Relaxed structures: Cmcm ZrGe2(010) on P63/mmc Ru(10-10)

5 cells of ZrGe2(010) on 6 of Ru(10-10), with [10-2] along [1-210]; the film is strained by +0.5% and −4.0% in the plane and +1.7% along its normal. The learned potential PET-MAD placed the film on the substrate, for up to three pairs of terminations. DFT then relaxed up to 6 Å on each side of the interface, with the rest of the substrate held and the rest of the film rigid, and the same atoms of each slab alone.

The interface (40 Ge, 60 Ru and 20 Zr atoms), relaxed in r2SCAN+rVV10:
120
Lattice="8.0975 0 0 0 8.5338 0 0 0 38.4" pbc="T T F"
Ru 0.001 3.196 6.52
Ru 2.7 3.196 6.52
Ru 5.399 3.196 6.52
Ru 0.001 7.463 6.52
Ru 2.7 7.463 6.52
Ru 5.399 7.463 6.52
Ru 1.352 1.063 7.182
Ru 4.051 1.063 7.182
Ru 6.75 1.063 7.182
Ru 1.352 5.33 7.182
Ru 4.051 5.33 7.182
Ru 6.75 5.33 7.182
Ru 1.349 3.199 8.706
Ru 4.048 3.199 8.706
Ru 6.747 3.199 8.706
Ru 1.349 7.466 8.706
Ru 4.048 7.466 8.706
Ru 6.747 7.466 8.706
Ru 0 1.065 9.475
Ru 2.699 1.065 9.475
Ru 5.398 1.065 9.475
Ru 0 5.332 9.475
Ru 2.699 5.332 9.475
Ru 5.398 5.332 9.475
Ru 2.698 3.2 11.06
Ru 5.397 3.2 11.06
Ru 8.097 3.2 11.06
Ru 2.698 7.466 11.06
Ru 5.397 7.466 11.06
Ru 8.097 7.466 11.06
Ru 1.337 1.064 11.834
Ru 4.046 1.066 11.827
Ru 6.738 1.073 11.831
Ru 1.351 5.331 11.825
Ru 4.059 5.331 11.83
Ru 6.757 5.321 11.828
Ru 1.363 3.189 13.406
Ru 4.032 3.201 13.406
Ru 6.745 3.193 13.42
Ru 1.341 7.454 13.388
Ru 4.054 7.475 13.382
Ru 6.753 7.459 13.366
Ru 2.682 1.055 14.164
Ru 5.36 1.077 14.155
Ru 8.054 1.063 14.172
Ru 0.041 5.313 14.159
Ru 2.711 5.332 14.162
Ru 5.439 5.325 14.176
Ru 5.44 7.503 15.616
Ru 0.025 3.196 15.724
Ru 2.71 3.19 15.723
Ru 5.37 3.178 15.723
Ru 8.071 7.423 15.65
Ru 2.695 7.46 15.666
Ru 1.27 0.936 16.392
Ru 4.127 5.489 16.374
Ru 3.915 1.024 16.544
Ru 6.692 1.067 16.522
Ru 1.499 5.329 16.547
Ru 6.8 5.293 16.504
Ge 6.74 3.162 17.899
Ge 5.278 8.087 18.011
Ge 0.108 6.68 18.052
Ge 3.329 4.609 18.348
Ge 2.096 1.532 18.463
Zr 2.704 7.35 18.912
Zr 7.667 0.608 19.111
Zr 4.479 2.239 19.125
Zr 0.945 3.949 19.107
Zr 5.821 5.61 19.12
Ge 3.541 0.53 21.234
Ge 1.87 5.661 21.22
Ge 5.983 1.367 21.299
Ge 0.286 2.265 21.294
Ge 2.708 3.1 21.307
Ge 5.126 3.936 21.298
Ge 7.53 4.824 21.291
Ge 4.296 6.529 21.264
Ge 6.752 7.362 21.261
Ge 1.11 8.197 21.261
Zr 1.895 1.39 23.471
Zr 6.754 3.097 23.471
Zr 3.515 4.804 23.471
Zr 0.276 6.511 23.471
Zr 5.135 8.217 23.471
Ge 7.563 0.537 24.244
Ge 4.324 2.243 24.244
Ge 1.085 3.95 24.244
Ge 5.944 5.657 24.244
Ge 2.705 7.364 24.244
Ge 5.945 1.393 25.996
Ge 2.706 3.099 25.996
Ge 7.565 4.806 25.996
Ge 4.326 6.513 25.996
Ge 1.087 8.22 25.996
Zr 3.516 0.539 26.768
Zr 0.277 2.246 26.768
Zr 5.136 3.953 26.768
Zr 1.897 5.66 26.768
Zr 6.755 7.366 26.768
Ge 7.567 0.538 28.951
Ge 1.898 1.39 28.987
Ge 4.328 2.244 28.951
Ge 6.756 3.097 28.987
Ge 1.089 3.951 28.951
Ge 3.517 4.804 28.987
Ge 5.948 5.658 28.951
Ge 0.278 6.511 28.987
Ge 2.709 7.365 28.951
Ge 5.137 8.217 28.987
Zr 5.942 1.388 31.142
Zr 2.703 3.095 31.142
Zr 7.562 4.802 31.142
Zr 4.323 6.509 31.142
Zr 1.084 8.215 31.142
Ge 3.513 0.535 31.907
Ge 0.274 2.242 31.907
Ge 5.133 3.949 31.907
Ge 1.894 5.655 31.907
Ge 6.752 7.362 31.907

The strained slab of Cmcm ZrGe2(010) alone (40 Ge and 20 Zr atoms), relaxed in r2SCAN+rVV10:
60
Lattice="8.0975 0 0 0 8.5338 0 0 0 26.88" pbc="T T F"
Ge 1.918 1.312 6.799
Ge 6.776 3.018 6.797
Ge 3.536 4.725 6.798
Ge 0.297 6.431 6.791
Ge 5.157 8.139 6.79
Zr 7.586 0.46 7.474
Zr 4.347 2.164 7.476
Zr 1.107 3.873 7.476
Zr 5.966 5.576 7.474
Zr 2.727 7.285 7.474
Ge 3.537 0.459 9.652
Ge 5.967 1.311 9.666
Ge 0.298 2.165 9.651
Ge 2.728 3.018 9.667
Ge 5.157 3.872 9.651
Ge 7.586 4.726 9.666
Ge 1.918 5.578 9.652
Ge 4.347 6.433 9.666
Ge 6.776 7.286 9.651
Ge 1.108 8.139 9.666
Zr 1.917 1.312 11.85
Zr 6.776 3.018 11.85
Zr 3.537 4.725 11.85
Zr 0.298 6.432 11.85
Zr 5.156 8.139 11.85
Ge 7.585 0.458 12.623
Ge 4.346 2.164 12.623
Ge 1.107 3.871 12.623
Ge 5.966 5.578 12.623
Ge 2.727 7.285 12.623
Ge 5.967 1.314 14.375
Ge 2.728 3.021 14.375
Ge 7.587 4.727 14.375
Ge 4.348 6.434 14.375
Ge 1.109 8.141 14.375
Zr 3.538 0.46 15.147
Zr 0.299 2.167 15.147
Zr 5.158 3.874 15.147
Zr 1.919 5.581 15.147
Zr 6.777 7.287 15.147
Ge 7.589 0.459 17.33
Ge 4.35 2.166 17.33
Ge 1.111 3.872 17.33
Ge 5.97 5.579 17.33
Ge 2.731 7.286 17.33
Ge 1.92 1.311 17.366
Ge 6.778 3.018 17.366
Ge 3.539 4.725 17.366
Ge 0.3 6.432 17.366
Ge 5.159 8.139 17.366
Zr 5.964 1.31 19.521
Zr 2.725 3.016 19.521
Zr 7.584 4.723 19.521
Zr 4.345 6.43 19.521
Zr 1.105 8.137 19.521
Ge 3.535 0.456 20.286
Ge 0.296 2.163 20.286
Ge 5.155 3.87 20.286
Ge 1.916 5.577 20.286
Ge 6.774 7.283 20.286

The interface (40 Ge, 60 Ru and 20 Zr atoms), relaxed in r2SCAN+rVV10:
120
Lattice="8.0975 0 0 0 8.5338 0 0 0 38.4" pbc="T T F"
Ru 0.001 3.196 6.655
Ru 2.7 3.196 6.655
Ru 5.399 3.196 6.655
Ru 0.001 7.463 6.655
Ru 2.7 7.463 6.655
Ru 5.399 7.463 6.655
Ru 1.352 1.063 7.317
Ru 4.051 1.063 7.317
Ru 6.75 1.063 7.317
Ru 1.352 5.33 7.317
Ru 4.051 5.33 7.317
Ru 6.75 5.33 7.317
Ru 1.349 3.199 8.841
Ru 4.048 3.199 8.841
Ru 6.747 3.199 8.841
Ru 1.349 7.466 8.841
Ru 4.048 7.466 8.841
Ru 6.747 7.466 8.841
Ru 0 1.065 9.61
Ru 2.699 1.065 9.61
Ru 5.398 1.065 9.61
Ru 0 5.332 9.61
Ru 2.699 5.332 9.61
Ru 5.398 5.332 9.61
Ru 2.698 3.2 11.195
Ru 5.397 3.2 11.195
Ru 8.097 3.2 11.195
Ru 2.698 7.466 11.195
Ru 5.397 7.466 11.195
Ru 8.097 7.466 11.195
Ru 1.349 1.068 11.964
Ru 4.047 1.066 11.966
Ru 6.755 1.063 11.95
Ru 1.35 5.331 11.964
Ru 4.041 5.336 11.95
Ru 6.749 5.333 11.966
Ru 4.036 3.222 13.523
Ru 6.759 3.177 13.523
Ru 1.349 7.466 13.528
Ru 4.046 7.466 13.52
Ru 6.749 7.467 13.52
Ru 1.349 3.2 13.563
Ru 2.722 1.063 14.27
Ru 5.418 1.059 14.268
Ru 8.092 1.065 14.323
Ru 2.704 5.335 14.322
Ru 5.377 5.34 14.268
Ru 8.073 5.337 14.27
Ru 5.398 3.2 15.757
Ru 2.731 7.448 15.817
Ru 8.065 7.485 15.817
Ru 2.703 3.238 15.87
Ru 8.093 3.161 15.871
Ru 5.398 7.467 15.873
Ru 4.076 1.143 16.477
Ru 6.72 5.256 16.478
Ru 1.425 1.049 16.574
Ru 1.273 5.35 16.574
Ru 6.691 0.995 16.735
Ru 4.105 5.404 16.735
Ge 1.348 7.467 18.014
Zr 5.398 3.201 18.439
Ge 2.938 2.219 18.489
Ge 7.857 4.184 18.494
Zr 6.952 6.776 18.571
Zr 3.841 8.161 18.572
Zr 0.435 1.575 18.87
Zr 2.263 4.826 18.87
Ge 6.145 0.707 19.384
Ge 4.651 5.695 19.384
Ge 4.449 1.577 20.872
Ge 6.346 4.826 20.873
Ge 2.883 6.704 20.878
Ge 7.912 8.233 20.878
Ge 1.349 3.201 20.977
Zr 2.149 0.657 21.822
Zr 6.99 2.292 21.797
Zr 3.806 4.111 21.797
Zr 0.549 5.746 21.822
Zr 5.397 7.469 21.778
Ge 6.208 0.642 23.968
Ge 0.54 1.494 23.989
Ge 2.969 2.349 23.968
Ge 5.398 3.201 23.989
Ge 7.828 4.056 23.968
Ge 2.159 4.908 23.989
Ge 4.589 5.762 23.968
Ge 7.018 6.614 23.989
Ge 1.35 7.469 23.968
Ge 3.779 8.321 23.989
Zr 4.586 1.495 26.178
Zr 1.347 3.201 26.178
Zr 6.205 4.908 26.178
Zr 2.966 6.615 26.178
Zr 7.825 8.322 26.178
Ge 2.156 0.641 26.951
Ge 7.015 2.348 26.951
Ge 3.776 4.054 26.951
Ge 0.537 5.761 26.951
Ge 5.395 7.468 26.951
Ge 0.538 1.493 28.772
Ge 5.396 3.2 28.772
Ge 2.158 4.906 28.772
Ge 7.016 6.613 28.772
Ge 3.777 8.32 28.772
Zr 6.207 0.64 29.358
Zr 2.968 2.346 29.358
Zr 7.826 4.053 29.358
Zr 4.587 5.76 29.358
Zr 1.348 7.467 29.358
Ge 2.163 0.645 31.64
Ge 7.022 2.352 31.64
Ge 3.783 4.059 31.64
Ge 0.544 5.765 31.64
Ge 5.402 7.472 31.64
Ge 4.59 1.501 31.696
Ge 1.351 3.208 31.696
Ge 6.209 4.915 31.696
Ge 2.97 6.621 31.696
Ge 7.829 8.328 31.696

The strained slab of Cmcm ZrGe2(010) alone (40 Ge and 20 Zr atoms), relaxed in r2SCAN+rVV10:
60
Lattice="8.0975 0 0 0 8.5338 0 0 0 25.92" pbc="T T F"
Ge 6.213 0.641 6.452
Zr 0.545 1.495 6.523
Ge 2.974 2.348 6.454
Zr 5.404 3.202 6.524
Ge 7.833 4.055 6.454
Zr 2.165 4.909 6.523
Ge 4.594 5.762 6.453
Zr 7.023 6.615 6.524
Ge 1.355 7.468 6.451
Zr 3.784 8.322 6.524
Ge 4.592 1.497 8.602
Ge 1.353 3.204 8.602
Ge 6.212 4.91 8.602
Ge 2.973 6.617 8.602
Ge 7.831 8.324 8.602
Zr 2.163 0.644 9.48
Zr 7.022 2.351 9.48
Zr 3.782 4.058 9.48
Zr 0.543 5.764 9.48
Zr 5.402 7.471 9.48
Ge 6.212 0.645 11.646
Ge 2.973 2.351 11.646
Ge 7.832 4.058 11.646
Ge 4.593 5.765 11.646
Ge 1.354 7.472 11.646
Ge 0.544 1.497 11.667
Ge 5.402 3.204 11.667
Ge 2.163 4.91 11.667
Ge 7.022 6.617 11.667
Ge 3.783 8.324 11.667
Zr 4.59 1.497 13.856
Zr 1.351 3.204 13.856
Zr 6.21 4.911 13.856
Zr 2.97 6.618 13.856
Zr 7.829 8.325 13.856
Ge 2.161 0.644 14.629
Ge 7.019 2.35 14.629
Ge 3.78 4.057 14.629
Ge 0.541 5.764 14.629
Ge 5.399 7.471 14.629
Ge 0.542 1.495 16.45
Ge 5.401 3.202 16.45
Ge 2.162 4.909 16.45
Ge 7.02 6.616 16.45
Ge 3.781 8.322 16.45
Zr 6.211 0.642 17.036
Zr 2.972 2.349 17.036
Zr 7.83 4.056 17.036
Zr 4.591 5.763 17.036
Zr 1.352 7.469 17.036
Ge 2.167 0.648 19.317
Ge 7.026 2.354 19.317
Ge 3.787 4.061 19.317
Ge 0.548 5.768 19.317
Ge 5.406 7.475 19.317
Ge 4.594 1.504 19.374
Ge 1.355 3.211 19.374
Ge 6.213 4.917 19.374
Ge 2.974 6.624 19.374
Ge 7.833 8.331 19.374

The interface (40 Ge, 60 Ru and 20 Zr atoms), relaxed in r2SCAN+rVV10:
120
Lattice="8.0975 0 0 0 8.5338 0 0 0 38.4" pbc="T T F"
Ru 0.001 3.196 6.856
Ru 2.7 3.196 6.856
Ru 5.399 3.196 6.856
Ru 0.001 7.463 6.856
Ru 2.7 7.463 6.856
Ru 5.399 7.463 6.856
Ru 1.352 1.063 7.517
Ru 4.051 1.063 7.517
Ru 6.75 1.063 7.517
Ru 1.352 5.33 7.517
Ru 4.051 5.33 7.517
Ru 6.75 5.33 7.517
Ru 1.349 3.199 9.041
Ru 4.048 3.199 9.041
Ru 6.747 3.199 9.041
Ru 1.349 7.466 9.041
Ru 4.048 7.466 9.041
Ru 6.747 7.466 9.041
Ru 0 1.065 9.811
Ru 2.699 1.065 9.811
Ru 5.398 1.065 9.811
Ru 0 5.332 9.811
Ru 2.699 5.332 9.811
Ru 5.398 5.332 9.811
Ru 2.698 3.2 11.395
Ru 5.397 3.2 11.395
Ru 8.097 3.2 11.395
Ru 2.698 7.466 11.395
Ru 5.397 7.466 11.395
Ru 8.097 7.466 11.395
Ru 1.342 1.064 12.171
Ru 4.044 1.062 12.168
Ru 6.74 1.066 12.166
Ru 1.353 5.334 12.168
Ru 4.057 5.338 12.167
Ru 6.753 5.336 12.164
Ru 1.341 3.204 13.735
Ru 4.062 3.198 13.728
Ru 6.747 3.195 13.727
Ru 1.352 7.463 13.74
Ru 4.043 7.474 13.742
Ru 6.752 7.465 13.731
Ru 2.674 1.056 14.498
Ru 5.387 1.056 14.502
Ru 8.074 1.055 14.499
Ru 0.009 5.339 14.49
Ru 2.737 5.34 14.488
Ru 5.42 5.341 14.485
Ru 2.699 3.211 15.989
Ru 5.439 3.19 16
Ru 8.061 3.191 16.01
Ru 0 7.457 16.026
Ru 2.712 7.473 16.045
Ru 5.396 7.46 16.027
Ru 1.318 1.095 16.799
Ru 4.006 1.13 16.799
Ru 1.392 5.332 16.751
Ru 4.104 5.29 16.841
Ru 6.799 5.338 16.844
Ru 6.706 1.009 16.883
Ge 1.41 3.202 18.268
Ge 3.923 3.235 18.373
Ge 5.456 6.841 18.493
Ge 8.022 8.153 18.518
Ge 2.552 0.089 18.649
Ge 2.901 6.135 18.759
Ge 5.062 0.882 18.94
Ge 6.145 4.322 18.929
Ge 0.35 5.578 18.871
Ge 7.366 2.086 18.962
Zr 2.207 4.365 20.893
Zr 0.649 0.934 21.046
Zr 5.492 2.688 21.039
Zr 3.868 7.772 20.951
Zr 7.039 6.11 21.053
Ge 3.054 1.832 21.699
Ge 4.619 5.215 21.725
Ge 6.292 0.122 21.768
Ge 7.924 3.533 21.777
Ge 1.427 6.921 21.751
Ge 4.666 0.973 23.5
Ge 1.427 2.68 23.5
Ge 6.286 4.386 23.5
Ge 3.047 6.093 23.5
Ge 7.905 7.8 23.5
Zr 2.237 0.119 24.272
Zr 7.096 1.826 24.272
Zr 3.857 3.533 24.272
Zr 0.618 5.24 24.272
Zr 5.476 6.946 24.272
Ge 6.287 0.118 26.46
Ge 0.619 0.97 26.48
Ge 3.049 1.824 26.46
Ge 5.477 2.677 26.48
Ge 7.907 3.531 26.46
Ge 2.238 4.383 26.48
Ge 4.668 5.238 26.46
Ge 7.097 6.09 26.48
Ge 1.429 6.945 26.46
Ge 3.858 7.797 26.48
Zr 4.664 0.97 28.645
Zr 1.425 2.676 28.645
Zr 6.283 4.383 28.645
Zr 3.044 6.09 28.645
Zr 7.903 7.797 28.645
Ge 2.234 0.117 29.479
Ge 7.093 1.824 29.479
Ge 3.854 3.531 29.479
Ge 0.615 5.238 29.479
Ge 5.473 6.944 29.479
Zr 6.283 0.116 31.502
Zr 3.044 1.823 31.502
Zr 7.903 3.53 31.502
Zr 4.664 5.237 31.502
Zr 1.425 6.943 31.502
Ge 0.617 0.967 31.579
Ge 5.475 2.674 31.579
Ge 2.236 4.38 31.579
Ge 7.095 6.087 31.579
Ge 3.856 7.794 31.579

The strained slab of Cmcm ZrGe2(010) alone (40 Ge and 20 Zr atoms), relaxed in r2SCAN+rVV10:
60
Lattice="8.0975 0 0 0 8.5338 0 0 0 25.92" pbc="T T F"
Ge 2.259 0.122 6.5
Ge 7.117 1.829 6.5
Ge 3.878 3.536 6.5
Ge 0.639 5.242 6.5
Ge 5.498 6.949 6.5
Ge 4.689 0.975 6.609
Ge 1.45 2.682 6.609
Ge 6.308 4.389 6.609
Ge 3.069 6.095 6.609
Ge 7.928 7.802 6.609
Zr 0.639 0.975 8.892
Zr 5.497 2.681 8.892
Zr 2.258 4.388 8.892
Zr 7.117 6.095 8.892
Zr 3.878 7.802 8.892
Ge 6.307 0.121 9.496
Ge 3.068 1.828 9.496
Ge 7.927 3.535 9.496
Ge 4.688 5.241 9.496
Ge 1.449 6.948 9.496
Ge 4.686 0.974 11.294
Ge 1.447 2.681 11.294
Ge 6.305 4.388 11.294
Ge 3.066 6.094 11.294
Ge 7.925 7.801 11.294
Zr 2.257 0.121 12.066
Zr 7.116 1.827 12.066
Zr 3.877 3.534 12.066
Zr 0.637 5.241 12.066
Zr 5.496 6.948 12.066
Ge 6.307 0.119 14.253
Ge 0.638 0.971 14.274
Ge 3.068 1.826 14.253
Ge 5.497 2.678 14.274
Ge 7.927 3.533 14.253
Ge 2.258 4.385 14.274
Ge 4.688 5.239 14.253
Ge 7.117 6.091 14.274
Ge 1.449 6.946 14.253
Ge 3.877 7.798 14.274
Zr 4.683 0.971 16.439
Zr 1.444 2.677 16.439
Zr 6.303 4.384 16.439
Zr 3.064 6.091 16.439
Zr 7.922 7.798 16.439
Ge 2.254 0.118 17.273
Ge 7.112 1.825 17.273
Ge 3.873 3.532 17.273
Ge 0.634 5.239 17.273
Ge 5.493 6.946 17.273
Zr 6.303 0.117 19.296
Zr 3.064 1.824 19.296
Zr 7.922 3.531 19.296
Zr 4.683 5.238 19.296
Zr 1.444 6.945 19.296
Ge 0.636 0.968 19.373
Ge 5.495 2.675 19.373
Ge 2.256 4.381 19.373
Ge 7.114 6.088 19.373
Ge 3.875 7.795 19.373
